Relaxed point defects in Ta3SiC2 (P63/mmc)

Each is one defect in a periodic cell, named by the atoms that it adds and removes. Nearby atoms may have rearranged, and its site needn't be the most stable one. Unless it was free, the lattice is the bulk crystal's, which may come from another functional.

One interstitial I atom (C36ISi18Ta54), relaxed in r2SCAN with the lattice free:
109
Lattice="-4.7524 -8.2576 0 -9.5055 0.0004 0 0 0 -17.8513" pbc="T T T"
C -4.789 -4.613 -16.654
C -6.379 -1.824 -16.652
C -12.718 -7.337 -16.575
C -6.376 -7.337 -16.587
C -11.103 -4.565 -16.604
C -7.975 -4.609 -16.563
C -9.552 -1.842 -16.633
C -3.197 -1.821 -16.637
C -9.529 -7.326 -16.541
Ta -6.353 -3.648 -15.476
Ta -7.996 -0.999 -15.504
Ta -11.158 -6.284 -15.378
Ta -4.756 -6.348 -15.362
Ta -3.228 -3.673 -15.439
Ta -4.718 -0.988 -15.446
Ta -9.522 -3.639 -15.267
Ta -1.629 -0.916 -15.338
Ta -7.95 -6.463 -15.229
Si -5.986 -7.506 -13.389
Si -9.577 -5.457 -13.389
Si -3.208 -5.381 -13.389
Si -6.341 -5.172 -13.389
Si -7.694 -3.026 -13.389
Si -1.851 -2.954 -13.389
Si -4.777 -2.808 -13.389
Si -9.464 -1.493 -13.389
Si -3.377 -0.214 -13.389
I -6.506 -0.014 -13.389
Ta -7.95 -6.463 -11.549
Ta -9.522 -3.639 -11.511
Ta -11.158 -6.284 -11.399
Ta -4.756 -6.348 -11.416
Ta -1.629 -0.916 -11.44
Ta -3.228 -3.673 -11.339
Ta -6.353 -3.648 -11.302
Ta -7.996 -0.999 -11.274
Ta -4.718 -0.988 -11.332
C -12.718 -7.337 -10.202
C -9.529 -7.326 -10.237
C -6.376 -7.337 -10.191
C -11.103 -4.565 -10.174
C -7.975 -4.609 -10.214
C -4.789 -4.613 -10.124
C -9.552 -1.842 -10.145
C -6.379 -1.824 -10.126
C -3.197 -1.821 -10.141
Ta -11.116 -8.236 -8.903
Ta -4.794 -8.247 -8.869
Ta -9.526 -5.504 -8.907
Ta -6.384 -5.524 -8.889
Ta -3.217 -5.521 -8.851
Ta -1.606 -2.756 -8.924
Ta -7.947 -8.248 -8.848
Ta -7.963 -2.754 -8.824
Ta -4.803 -2.757 -8.841
C -11.118 -6.424 -7.598
C -7.956 -6.415 -7.604
C -4.795 -6.422 -7.583
C -9.543 -3.67 -7.589
C -6.375 -3.678 -7.568
C -3.203 -3.668 -7.582
C -7.955 -0.913 -7.58
C -4.796 -0.915 -7.59
C -1.616 -0.917 -7.588
Ta -12.7 -7.342 -6.37
Ta -9.539 -7.329 -6.392
Ta -6.374 -7.325 -6.37
Ta -11.116 -4.585 -6.392
Ta -7.964 -4.608 -6.372
Ta -4.796 -4.595 -6.351
Ta -9.566 -1.834 -6.351
Ta -3.194 -1.832 -6.368
Ta -6.367 -1.821 -6.349
Si -4.789 -8.252 -4.463
Si -11.107 -8.233 -4.463
Si -9.562 -5.511 -4.463
Si -6.38 -5.509 -4.463
Si -3.17 -5.496 -4.463
Si -7.972 -2.769 -4.463
Si -4.767 -2.754 -4.463
Si -1.636 -2.783 -4.463
Si -3.215 0 -4.463
Ta -12.7 -7.342 -2.556
Ta -6.374 -7.325 -2.556
Ta -7.964 -4.608 -2.554
Ta -4.796 -4.595 -2.576
Ta -9.566 -1.834 -2.576
Ta -6.367 -1.821 -2.578
Ta -3.194 -1.832 -2.558
Ta -9.539 -7.329 -2.535
Ta -11.116 -4.585 -2.535
C -6.375 -3.678 -1.359
C -11.118 -6.424 -1.329
C -7.956 -6.415 -1.323
C -4.795 -6.422 -1.344
C -9.543 -3.67 -1.338
C -3.203 -3.668 -1.344
C -7.955 -0.913 -1.346
C -4.796 -0.915 -1.337
C -1.616 -0.917 -1.339
Ta -7.947 -8.248 -0.078
Ta -4.794 -8.247 -0.058
Ta -3.217 -5.521 -0.075
Ta -7.963 -2.754 -0.102
Ta -4.803 -2.757 -0.085
Ta -11.116 -8.236 -0.023
Ta -9.526 -5.504 -0.02
Ta -6.384 -5.524 -0.037
Ta -1.606 -2.756 -0.003
